Relaxed crystal structures

SrLaMnO4 (Cmcm), relaxed in r2SCAN+U:
{"group": "Cmcm", "cell": {"a": 5.406, "b": 12.908, "c": 5.42}, "sites": [["Sr", "4c", 0, 0.8948, 0.25], ["La", "4c", 0, 0.6086, 0.25], ["Mn", "4c", 0, 0.2464, 0.25], ["O", "8d", 0.25, 0.25, 0], ["O", "4c", 0, 0.4274, 0.25], ["O", "4c", 0, 0.0843, 0.25]]}

Sr2MnInO5 (Ima2), relaxed in r2SCAN+U:
{"group": "Ima2", "cell": {"a": 17.365, "b": 5.376, "c": 5.339}, "sites": [["Sr", "8c", 0.1073, 0.0064, 0.495], ["Mn", "4a", 0, 0, -0.003], ["In", "4b", 0.25, 0.9527, 0.9518], ["O", "8c", 0.9975, 0.2508, 0.2465], ["O", "8c", 0.1354, 0.0207, 0.0073], ["O", "4b", 0.25, 0.9337, 0.5504]]}

Ba2MnInO5 (Ima2), relaxed in r2SCAN+U:
{"group": "Ima2", "cell": {"a": 18.374, "b": 5.521, "c": 5.493}, "sites": [["Ba", "8c", 0.1106, 0.0036, 0.497], ["Mn", "4a", 0, 0, -0.0021], ["In", "4b", 0.25, 0.9472, 0.9573], ["O", "8c", 0.9987, 0.251, 0.2469], ["O", "8c", 0.1407, 0.0175, 0.0076], ["O", "4b", 0.25, 0.9181, 0.5736]]}

Ca2MnAlO5 (Pnma), relaxed in r2SCAN+U:
{"group": "Pnma", "cell": {"a": 5.283, "b": 14.729, "c": 5.536}, "sites": [["Ca", "8d", 0.484, 0.1116, 0.0272], ["Mn", "4a", 0, 0, 0], ["Al", "4c", 0.9578, 0.25, 0.9281], ["O", "8d", 0.2629, 0.9852, 0.2327], ["O", "8d", 0.0286, 0.148, 0.0722], ["O", "4c", 0.6254, 0.25, 0.8544]]}

Sr2MnAlO5 (Pnma), relaxed in r2SCAN+U:
{"group": "Pnma", "cell": {"a": 5.355, "b": 15.863, "c": 5.548}, "sites": [["Sr", "8d", 0.4972, 0.1144, 0.0157], ["Mn", "4a", 0, 0, 0], ["Al", "4c", 0.9647, 0.25, 0.9267], ["O", "8d", 0.2483, 0.9936, 0.2517], ["O", "8d", 0.0152, 0.15, 0.0528], ["O", "4c", 0.6438, 0.25, 0.8431]]}

Ba2MnScO5 (Pmc21), relaxed in r2SCAN+U:
{"group": "Pmc2_1", "cell": {"a": 3.926, "b": 11.614, "c": 5.875}, "sites": [["Ba", "2a", 0, 0.112, 0.262], ["Ba", "2a", 0, 0.3706, 0.7357], ["Mn", "2b", 0.5, 0.8806, 0.2318], ["Sc", "2b", 0.5, 0.6208, 0.764], ["O", "2b", 0.5, 0.7549, 0.0126], ["O", "2a", 0, 0.8642, 0.2624], ["O", "2a", 0, 0.6579, 0.6879], ["O", "2b", 0.5, 0.0148, 0.9841], ["O", "2b", 0.5, 0.4949, 0.9872]]}

Ba2MnScO5 (Pnma), relaxed in r2SCAN+U:
{"group": "Pnma", "cell": {"a": 5.833, "b": 7.981, "c": 11.489}, "sites": [["Ba", "8d", 0.2676, 0.0074, 0.3681], ["Mn", "4c", 0.2446, 0.25, 0.1264], ["Sc", "4c", 0.7712, 0.25, 0.8687], ["O", "4c", 0.0083, 0.25, 0.005], ["O", "4c", 0.9969, 0.25, 0.2659], ["O", "4c", 0.9828, 0.25, 0.738], ["O", "8d", 0.2802, 0.0075, 0.1075]]}

Ba2MnScO5 (Pbam), relaxed in r2SCAN+U:
{"group": "Pbam", "cell": {"a": 5.842, "b": 11.459, "c": 8.02}, "sites": [["Ba", "8i", 0.2686, 0.3697, 0.2385], ["Mn", "4g", 0.2422, 0.127, 0], ["Sc", "4h", 0.2318, 0.1338, 0.5], ["O", "2a", 0, 0, 0], ["O", "2b", 0, 0, 0.5], ["O", "4g", 0.9927, 0.265, 0], ["O", "4h", 0.031, 0.2691, 0.5], ["O", "8i", 0.2769, 0.1094, 0.2398]]}
